Relaxed structures from a DFT study of (CH3)3CNH2 adsorbed on Al-terminated Al3Ta(110)

They can include metastable forms and reference structures, such as a clean host or a free molecule. Learned potentials proposed many of the starting structures, and made any amorphous part.

A slab (Al66C4H11NTa18), relaxed in rev-vdW-DF2 with the first 48 atoms held:
100
Lattice="10.8783 0 0 -2.7196 12.8247 0 0 0 27.5" pbc="T T F"
Al 1.36 2.138 6
Al 4.079 2.138 6
Al 6.799 2.138 6
Al 9.518 2.138 6
Al -1.36 6.412 6
Al 1.36 6.412 6
Al 4.079 6.412 6
Al 6.799 6.412 6
Al -1.36 10.687 6
Al 1.36 10.687 6
Al 4.079 10.687 6
Al 6.799 10.687 6
Al 0 0 7.36
Ta 2.72 0 7.36
Al 5.439 0 7.36
Ta 8.159 0 7.36
Ta 0 4.275 7.36
Al 2.72 4.275 7.36
Ta 5.439 4.275 7.36
Al 8.159 4.275 7.36
Al 0 8.55 7.36
Ta 2.72 8.55 7.36
Al 5.439 8.55 7.36
Ta 8.159 8.55 7.36
Al 1.36 2.138 8.72
Al 4.079 2.138 8.72
Al 6.799 2.138 8.72
Al 9.518 2.138 8.72
Al -1.36 6.412 8.72
Al 1.36 6.412 8.72
Al 4.079 6.412 8.72
Al 6.799 6.412 8.72
Al -1.36 10.687 8.72
Al 1.36 10.687 8.72
Al 4.079 10.687 8.72
Al 6.799 10.687 8.72
Ta 0 0 10.079
Al 2.72 0 10.079
Ta 5.439 0 10.079
Al 8.159 0 10.079
Al 0 4.275 10.079
Ta 2.72 4.275 10.079
Al 5.439 4.275 10.079
Ta 8.159 4.275 10.079
Ta 0 8.55 10.079
Al 2.72 8.55 10.079
Ta 5.439 8.55 10.079
Al 8.159 8.55 10.079
Al 1.361 2.136 11.411
Al 4.079 2.134 11.412
Al 6.8 2.137 11.414
Al 9.518 2.142 11.415
Al -1.36 6.412 11.438
Al 1.358 6.408 11.395
Al 4.079 6.413 11.408
Al 6.8 6.415 11.391
Al -1.36 10.683 11.415
Al 1.358 10.687 11.415
Al 4.079 10.691 11.412
Al 6.798 10.689 11.413
Ta 8.158 0.003 12.79
Ta 0.008 4.283 12.785
Ta 5.44 4.274 12.788
Ta 8.151 8.538 12.79
Ta 2.717 8.552 12.786
Ta 0.001 12.823 12.789
Al 0 0.001 13.006
Al 5.439 0 13.003
Al 2.727 4.264 12.988
Al 8.169 4.3 13.007
Al -0.01 8.525 13.027
Al 5.431 8.563 12.991
Al 1.357 2.143 14.048
Al 1.378 6.399 14.002
Al 4.075 6.415 14.045
Al 6.769 6.431 13.994
Al -1.362 10.684 14.05
Al 6.803 10.682 14.049
Al 4.078 2.135 14.05
Al 6.804 2.14 14.051
Al 9.52 2.143 14.052
Al 1.353 10.684 14.052
Al 4.08 10.69 14.051
Al 9.51 6.409 14.193
N 9.5 5.923 16.241
H -0.549 5.313 16.302
H -0.271 8.412 16.267
H 8.696 5.286 16.35
H 8.08 8.244 16.446
H 0.774 7.294 17.185
C -0.181 7.843 17.206
C -1.367 6.897 17.396
C 8.194 7.671 17.379
H 7.33 6.992 17.473
H -0.141 8.561 18.038
H 8.165 8.373 18.225
H -0.282 5.529 18.708
C -1.222 6.104 18.698
H 8.818 5.402 18.829
H -1.212 6.785 19.561

A slab (Al66C4H11NTa18), relaxed in rev-vdW-DF2 with the first 48 atoms held:
100
Lattice="10.8783 0 0 -2.7196 12.8247 0 0 0 27.5" pbc="T T F"
Al 1.36 2.138 6
Al 4.079 2.138 6
Al 6.799 2.138 6
Al 9.518 2.138 6
Al -1.36 6.412 6
Al 1.36 6.412 6
Al 4.079 6.412 6
Al 6.799 6.412 6
Al -1.36 10.687 6
Al 1.36 10.687 6
Al 4.079 10.687 6
Al 6.799 10.687 6
Al 0 0 7.36
Ta 2.72 0 7.36
Al 5.439 0 7.36
Ta 8.159 0 7.36
Ta 0 4.275 7.36
Al 2.72 4.275 7.36
Ta 5.439 4.275 7.36
Al 8.159 4.275 7.36
Al 0 8.55 7.36
Ta 2.72 8.55 7.36
Al 5.439 8.55 7.36
Ta 8.159 8.55 7.36
Al 1.36 2.138 8.72
Al 4.079 2.138 8.72
Al 6.799 2.138 8.72
Al 9.518 2.138 8.72
Al -1.36 6.412 8.72
Al 1.36 6.412 8.72
Al 4.079 6.412 8.72
Al 6.799 6.412 8.72
Al -1.36 10.687 8.72
Al 1.36 10.687 8.72
Al 4.079 10.687 8.72
Al 6.799 10.687 8.72
Ta 0 0 10.079
Al 2.72 0 10.079
Ta 5.439 0 10.079
Al 8.159 0 10.079
Al 0 4.275 10.079
Ta 2.72 4.275 10.079
Al 5.439 4.275 10.079
Ta 8.159 4.275 10.079
Ta 0 8.55 10.079
Al 2.72 8.55 10.079
Ta 5.439 8.55 10.079
Al 8.159 8.55 10.079
Al 1.358 2.14 11.391
Al 4.079 2.138 11.409
Al 6.8 2.134 11.393
Al 9.519 2.137 11.44
Al 1.361 6.414 11.414
Al 4.08 6.416 11.411
Al 6.801 6.412 11.415
Al 9.518 6.408 11.414
Al -1.362 10.687 11.415
Al 1.359 10.684 11.41
Al 4.078 10.686 11.413
Al 6.8 10.692 11.414
Ta 8.151 0.008 12.786
Ta 0.006 4.264 12.79
Ta 5.442 4.277 12.785
Ta 2.719 8.55 12.787
Ta 8.158 8.551 12.791
Ta -0.002 12.823 12.788
Al 10.868 0.027 13.009
Al 2.728 4.288 12.991
Al 8.167 4.251 13.026
Al 0 8.55 13.003
Al 5.439 8.552 13.005
Al 2.712 12.814 12.989
Al 4.084 2.14 14.045
Al 6.78 2.123 14
Al 1.389 2.158 13.997
Al -1.359 6.411 14.049
Al 1.358 6.408 14.049
Al 4.08 10.693 14.048
Al 4.079 6.415 14.052
Al 6.803 6.41 14.051
Al -1.363 10.69 14.05
Al 1.36 10.684 14.051
Al 6.797 10.694 14.051
Al 9.525 2.136 14.194
N 9.54 1.67 16.246
H 8.748 1.011 16.305
H 8.254 4.077 16.254
H 10.381 1.085 16.372
H -0.089 4.085 16.423
H 7.294 2.888 17.177
C 8.206 3.507 17.196
C 9.458 2.652 17.391
C -0.164 3.522 17.365
H 0.748 2.91 17.471
H 8.111 4.224 18.024
H -0.191 4.238 18.199
H 8.479 1.22 18.719
C 9.372 1.864 18.702
H 10.261 1.228 18.839
H 9.312 2.551 19.558

A slab (Al66C4H11NTa18), relaxed in rev-vdW-DF2 with the first 48 atoms held:
100
Lattice="10.8783 0 0 -2.7196 12.8247 0 0 0 27.5" pbc="T T F"
Al 1.36 2.138 6
Al 4.079 2.138 6
Al 6.799 2.138 6
Al 9.518 2.138 6
Al -1.36 6.412 6
Al 1.36 6.412 6
Al 4.079 6.412 6
Al 6.799 6.412 6
Al -1.36 10.687 6
Al 1.36 10.687 6
Al 4.079 10.687 6
Al 6.799 10.687 6
Al 0 0 7.36
Ta 2.72 0 7.36
Al 5.439 0 7.36
Ta 8.159 0 7.36
Ta 0 4.275 7.36
Al 2.72 4.275 7.36
Ta 5.439 4.275 7.36
Al 8.159 4.275 7.36
Al 0 8.55 7.36
Ta 2.72 8.55 7.36
Al 5.439 8.55 7.36
Ta 8.159 8.55 7.36
Al 1.36 2.138 8.72
Al 4.079 2.138 8.72
Al 6.799 2.138 8.72
Al 9.518 2.138 8.72
Al -1.36 6.412 8.72
Al 1.36 6.412 8.72
Al 4.079 6.412 8.72
Al 6.799 6.412 8.72
Al -1.36 10.687 8.72
Al 1.36 10.687 8.72
Al 4.079 10.687 8.72
Al 6.799 10.687 8.72
Ta 0 0 10.079
Al 2.72 0 10.079
Ta 5.439 0 10.079
Al 8.159 0 10.079
Al 0 4.275 10.079
Ta 2.72 4.275 10.079
Al 5.439 4.275 10.079
Ta 8.159 4.275 10.079
Ta 0 8.55 10.079
Al 2.72 8.55 10.079
Ta 5.439 8.55 10.079
Al 8.159 8.55 10.079
Al 1.359 2.134 11.41
Al 4.078 2.136 11.413
Al 6.8 2.141 11.414
Al 9.517 2.137 11.415
Al -1.361 6.415 11.39
Al 1.36 6.413 11.409
Al 4.081 6.409 11.395
Al 6.799 6.412 11.44
Al -1.359 10.688 11.414
Al 1.361 10.691 11.411
Al 4.081 10.687 11.415
Al 6.799 10.683 11.414
Ta 2.719 0 12.787
Ta 8.159 0.001 12.791
Ta -0.001 4.273 12.788
Ta 5.431 4.283 12.785
Ta 8.165 8.538 12.79
Ta 2.723 8.552 12.786
Al 0 -0.001 13.003
Al 5.44 0.001 13.005
Al 2.712 4.264 12.989
Al 8.149 4.3 13.007
Al 5.448 8.525 13.027
Al 0.009 8.563 12.992
Al 4.08 2.143 14.048
Al -1.33 6.431 13.994
Al 1.365 6.415 14.046
Al 4.061 6.398 14.003
Al -1.361 10.683 14.049
Al 6.8 10.685 14.05
Al 1.361 2.134 14.05
Al 6.797 2.143 14.051
Al 9.515 2.14 14.051
Al 1.359 10.689 14.052
Al 4.084 10.684 14.051
Al 6.808 6.408 14.193
N 6.818 5.92 16.24
H 5.989 5.309 16.299
H 7.622 5.283 16.348
H 5.716 8.41 16.265
H 8.242 8.236 16.45
H 4.667 7.293 17.18
C 5.623 7.841 17.204
C 6.806 6.892 17.395
C 8.125 7.664 17.382
H 8.988 6.983 17.478
H 5.582 8.558 18.036
H 8.153 8.366 18.228
H 5.717 5.525 18.703
C 6.657 6.098 18.696
H 7.494 5.395 18.829
H 6.646 6.779 19.56

A slab (Al66C4H11NTa18), relaxed in rev-vdW-DF2 with the first 48 atoms held:
100
Lattice="10.8783 0 0 -2.7196 12.8247 0 0 0 27.5" pbc="T T F"
Al 1.36 2.138 6
Al 4.079 2.138 6
Al 6.799 2.138 6
Al 9.518 2.138 6
Al -1.36 6.412 6
Al 1.36 6.412 6
Al 4.079 6.412 6
Al 6.799 6.412 6
Al -1.36 10.687 6
Al 1.36 10.687 6
Al 4.079 10.687 6
Al 6.799 10.687 6
Al 0 0 7.36
Ta 2.72 0 7.36
Al 5.439 0 7.36
Ta 8.159 0 7.36
Ta 0 4.275 7.36
Al 2.72 4.275 7.36
Ta 5.439 4.275 7.36
Al 8.159 4.275 7.36
Al 0 8.55 7.36
Ta 2.72 8.55 7.36
Al 5.439 8.55 7.36
Ta 8.159 8.55 7.36
Al 1.36 2.138 8.72
Al 4.079 2.138 8.72
Al 6.799 2.138 8.72
Al 9.518 2.138 8.72
Al -1.36 6.412 8.72
Al 1.36 6.412 8.72
Al 4.079 6.412 8.72
Al 6.799 6.412 8.72
Al -1.36 10.687 8.72
Al 1.36 10.687 8.72
Al 4.079 10.687 8.72
Al 6.799 10.687 8.72
Ta 0 0 10.079
Al 2.72 0 10.079
Ta 5.439 0 10.079
Al 8.159 0 10.079
Al 0 4.275 10.079
Ta 2.72 4.275 10.079
Al 5.439 4.275 10.079
Ta 8.159 4.275 10.079
Ta 0 8.55 10.079
Al 2.72 8.55 10.079
Ta 5.439 8.55 10.079
Al 8.159 8.55 10.079
Al 1.359 2.138 11.408
Al 4.081 2.141 11.391
Al 6.798 2.137 11.441
Al 9.515 2.134 11.389
Al 1.359 6.417 11.412
Al 4.079 6.413 11.413
Al 6.799 6.407 11.416
Al 9.517 6.413 11.414
Al -1.359 10.684 11.412
Al 1.362 10.688 11.414
Al 4.079 10.692 11.416
Al 6.8 10.686 11.412
Ta 8.166 0.007 12.786
Ta -0.001 4.278 12.782
Ta 5.431 4.264 12.79
Ta 8.159 8.548 12.79
Ta 2.719 8.553 12.79
Ta 0.002 12.823 12.787
Al 5.451 0.029 13.024
Al 2.71 4.289 12.986
Al 8.149 4.254 13.022
Al 0 8.55 13.002
Al 5.439 8.549 13.007
Al -2.712 12.811 12.992
Al 1.355 2.139 14.044
Al 9.542 2.123 13.988
Al 4.05 2.156 13.99
Al 1.365 10.69 14.05
Al 6.795 10.691 14.049
Al 1.36 6.415 14.05
Al 4.082 6.406 14.05
Al 6.798 6.407 14.053
Al 9.514 6.409 14.05
Al -1.361 10.684 14.051
Al 4.082 10.693 14.053
Al 6.829 2.138 14.202
N 6.488 2.237 16.291
H 5.881 3.071 16.325
H 8.893 3.515 16.308
H 8.866 0.918 16.501
H 5.852 1.44 16.454
H 7.709 4.465 17.24
C 8.327 3.552 17.253
C 8.301 1.028 17.439
C 7.464 2.306 17.444
H 7.664 0.136 17.547
H 9.05 3.639 18.078
H 9.013 1.044 18.277
C 6.662 2.412 18.746
H 6.034 3.316 18.75
H 6.012 1.534 18.883
H 7.342 2.468 19.609

A slab (Al66C4H11NTa18), relaxed in rev-vdW-DF2 with the first 48 atoms held:
100
Lattice="10.8783 0 0 -2.7196 12.8247 0 0 0 27.5" pbc="T T F"
Al 1.36 2.138 6
Al 4.079 2.138 6
Al 6.799 2.138 6
Al 9.518 2.138 6
Al -1.36 6.412 6
Al 1.36 6.412 6
Al 4.079 6.412 6
Al 6.799 6.412 6
Al -1.36 10.687 6
Al 1.36 10.687 6
Al 4.079 10.687 6
Al 6.799 10.687 6
Al 0 0 7.36
Ta 2.72 0 7.36
Al 5.439 0 7.36
Ta 8.159 0 7.36
Ta 0 4.275 7.36
Al 2.72 4.275 7.36
Ta 5.439 4.275 7.36
Al 8.159 4.275 7.36
Al 0 8.55 7.36
Ta 2.72 8.55 7.36
Al 5.439 8.55 7.36
Ta 8.159 8.55 7.36
Al 1.36 2.138 8.72
Al 4.079 2.138 8.72
Al 6.799 2.138 8.72
Al 9.518 2.138 8.72
Al -1.36 6.412 8.72
Al 1.36 6.412 8.72
Al 4.079 6.412 8.72
Al 6.799 6.412 8.72
Al -1.36 10.687 8.72
Al 1.36 10.687 8.72
Al 4.079 10.687 8.72
Al 6.799 10.687 8.72
Ta 0 0 10.079
Al 2.72 0 10.079
Ta 5.439 0 10.079
Al 8.159 0 10.079
Al 0 4.275 10.079
Ta 2.72 4.275 10.079
Al 5.439 4.275 10.079
Ta 8.159 4.275 10.079
Ta 0 8.55 10.079
Al 2.72 8.55 10.079
Ta 5.439 8.55 10.079
Al 8.159 8.55 10.079
Al 1.361 2.136 11.411
Al 4.079 2.134 11.412
Al 6.8 2.137 11.414
Al 9.518 2.142 11.415
Al -1.36 6.412 11.438
Al 1.358 6.408 11.396
Al 4.079 6.413 11.408
Al 6.8 6.415 11.391
Al -1.36 10.683 11.415
Al 1.357 10.687 11.415
Al 4.079 10.691 11.412
Al 6.798 10.689 11.413
Ta 8.158 0.003 12.79
Ta 0.008 4.282 12.785
Ta 5.44 4.274 12.788
Ta 8.151 8.538 12.791
Ta 2.717 8.552 12.786
Ta 0 12.823 12.789
Al 0 0.001 13.007
Al 5.439 0 13.003
Al 2.727 4.264 12.988
Al 8.168 4.3 13.006
Al -0.01 8.525 13.028
Al 5.43 8.563 12.991
Al 1.357 2.143 14.048
Al 1.377 6.398 14.002
Al 4.074 6.415 14.045
Al 6.768 6.431 13.993
Al 6.803 10.682 14.049
Al 4.078 2.135 14.05
Al 6.804 2.14 14.052
Al 9.52 2.143 14.052
Al -1.362 10.684 14.051
Al 1.353 10.684 14.052
Al 4.08 10.69 14.051
Al 9.509 6.408 14.193
N 9.489 5.91 16.236
H -0.568 5.288 16.295
H 8.676 5.284 16.34
H -0.24 8.379 16.285
H 8.108 8.253 16.449
H 0.78 7.235 17.2
C -0.165 7.802 17.221
C -1.368 6.876 17.398
C 8.207 7.673 17.379
H 7.331 7.009 17.465
H -0.116 8.513 18.058
H 8.187 8.371 18.229
H -0.317 5.478 18.706
C -1.245 6.071 18.695
H 8.781 5.384 18.816
H -1.227 6.745 19.564
